Relaxed structures: Fm-3m Ag(100) on Fm-3m NbN(100)

5 cells of Ag(100) on 4 of NbN(100), with [031] along [011]; the film is strained by −3.5% and −3.5% in the plane and +4.6% along its normal. The learned potential PET-MAD placed the film on the substrate, for up to three pairs of terminations. DFT then relaxed up to 6 Å on each side of the interface, with the rest of the substrate held and the rest of the film rigid, and the same atoms of each slab alone.

The interface (Ag30N24Nb24), relaxed in r2SCAN+rVV10:
78
Lattice="6.2286 0 0 0 6.2286 0 0 0 38.4" pbc="T T F"
N 0.008 0.002 7.004
N 3.122 0.002 7.004
N 0.008 3.116 7.004
N 3.122 3.116 7.004
Nb 1.563 1.558 7.279
Nb 4.677 1.558 7.279
Nb 1.563 4.672 7.279
Nb 4.677 4.672 7.279
Nb 0.001 0.001 9.201
Nb 3.115 0.001 9.201
Nb 0.001 3.116 9.201
Nb 3.115 3.116 9.201
N 1.558 1.559 9.389
N 4.673 1.559 9.389
N 1.558 4.673 9.389
N 4.673 4.673 9.389
N 0 0 11.555
N 3.114 0 11.555
Nb 1.557 1.557 11.555
Nb 4.671 1.557 11.555
N 0 3.114 11.555
N 3.114 3.114 11.555
Nb 1.557 4.671 11.555
Nb 4.671 4.671 11.555
Nb 0.008 0.154 13.702
N 4.512 1.545 13.7
Nb 6.223 2.954 13.724
Nb 3.098 3.259 13.703
N 4.811 4.67 13.7
Nb 3.089 6.055 13.708
N 1.68 1.557 13.798
N 1.414 4.658 13.794
N 3.114 0.125 15.908
Nb 4.813 1.556 15.881
N 3.125 2.997 15.928
N 6.222 3.245 15.914
Nb 4.517 4.678 15.886
N 6.216 6.114 15.925
Nb 1.452 1.565 16.042
Nb 1.659 4.678 16.031
Nb 3.074 0 18.033
N 4.658 1.543 18.044
Nb 6.221 2.992 18.034
N 4.671 4.663 18
Nb 2.999 3.219 18.064
Nb 0.126 6.224 18.056
N 1.603 1.572 18.333
N 1.494 4.657 18.298
Ag 5.359 0.338 20.81
Ag 1.646 1.579 20.76
Ag 4.157 2.838 20.793
Ag 0.393 4.092 20.815
Ag 2.906 5.301 20.851
Ag 3.506 0.96 22.93
Ag 6.012 2.214 22.923
Ag 2.274 3.439 22.93
Ag 1.016 5.954 22.929
Ag 4.765 4.698 22.959
Ag 5.379 0.344 25.06
Ag 1.644 1.584 25.072
Ag 4.14 2.826 25.062
Ag 0.405 4.079 25.064
Ag 2.888 5.317 25.061
Ag 3.513 0.961 27.192
Ag 6.005 2.207 27.192
Ag 2.268 3.453 27.192
Ag 4.759 4.699 27.192
Ag 1.022 5.944 27.192
Ag 5.374 0.332 29.331
Ag 1.637 1.577 29.331
Ag 4.128 2.823 29.331
Ag 0.391 4.069 29.331
Ag 2.882 5.314 29.331
Ag 3.504 0.955 31.443
Ag 5.996 2.201 31.443
Ag 2.258 3.446 31.443
Ag 4.75 4.692 31.443
Ag 1.013 5.938 31.443

The strained slab of Fm-3m Ag(100) alone (Ag30), relaxed in r2SCAN+rVV10:
30
Lattice="6.2286 0 0 0 6.2286 0 0 0 24" pbc="T T F"
Ag 5.32 0.408 6.682
Ag 1.583 1.654 6.682
Ag 4.074 2.899 6.682
Ag 0.337 4.145 6.682
Ag 2.828 5.391 6.682
Ag 3.452 1.031 8.794
Ag 5.944 2.277 8.794
Ag 2.207 3.522 8.794
Ag 4.698 4.768 8.794
Ag 0.961 6.014 8.794
Ag 5.324 0.409 10.932
Ag 1.586 1.654 10.932
Ag 4.078 2.9 10.932
Ag 0.341 4.146 10.932
Ag 2.832 5.391 10.932
Ag 3.458 1.033 13.068
Ag 5.95 2.279 13.068
Ag 2.213 3.525 13.068
Ag 4.704 4.77 13.068
Ag 0.967 6.016 13.068
Ag 5.319 0.403 15.206
Ag 1.581 1.649 15.206
Ag 4.073 2.895 15.206
Ag 0.336 4.141 15.206
Ag 2.827 5.386 15.206
Ag 3.449 1.027 17.318
Ag 5.94 2.272 17.318
Ag 2.203 3.518 17.318
Ag 4.695 4.764 17.318
Ag 0.958 6.01 17.318
